Relaxed structures: MoS2 on Sb2Te2Se

In the stack, the two sheets are strained by up to about 3% to share a cell.

The stack (Mo7S14Sb8Se4Te8), relaxed in r2SCAN+rVV10:
41
Lattice="8.3857 0 0 -4.1928 7.2622 0 0 0 27.6806" pbc="T T F"
Te 0 0 7.003
Te 4.193 0 7.003
Te -2.096 3.631 7.003
Te 2.097 3.631 7.003
Sb 0 2.42 8.735
Sb 4.193 2.421 8.734
Sb -2.096 6.052 8.735
Sb 2.097 6.051 8.736
Se 2.096 1.209 10.528
Se 6.291 1.21 10.528
Se 0 4.841 10.528
Se 4.191 4.842 10.528
Sb -0.001 0 12.314
Sb -2.095 3.63 12.315
Sb 2.097 3.633 12.316
Sb -0.001 7.261 12.315
Te -2.091 6.052 14.048
Te -0.005 2.424 14.052
Te 4.194 2.421 14.056
Te 2.095 6.047 14.054
S 3.902 0.858 17.564
S 0.914 1.897 17.571
S 6.3 2.937 17.561
S 3.304 3.976 17.563
S 0.309 5.011 17.56
S -2.689 6.049 17.578
S 2.708 7.091 17.568
Mo 0.31 0.171 19.13
Mo 5.7 1.208 19.124
Mo 2.707 2.245 19.125
Mo -0.289 3.282 19.123
Mo 5.101 4.319 19.125
Mo 2.106 5.358 19.123
Mo -0.888 6.394 19.125
S 3.903 0.861 20.682
S 0.91 1.9 20.683
S 6.3 2.936 20.682
S 3.304 3.975 20.681
S 0.31 5.011 20.681
S -2.685 6.048 20.684
S 2.705 7.086 20.683
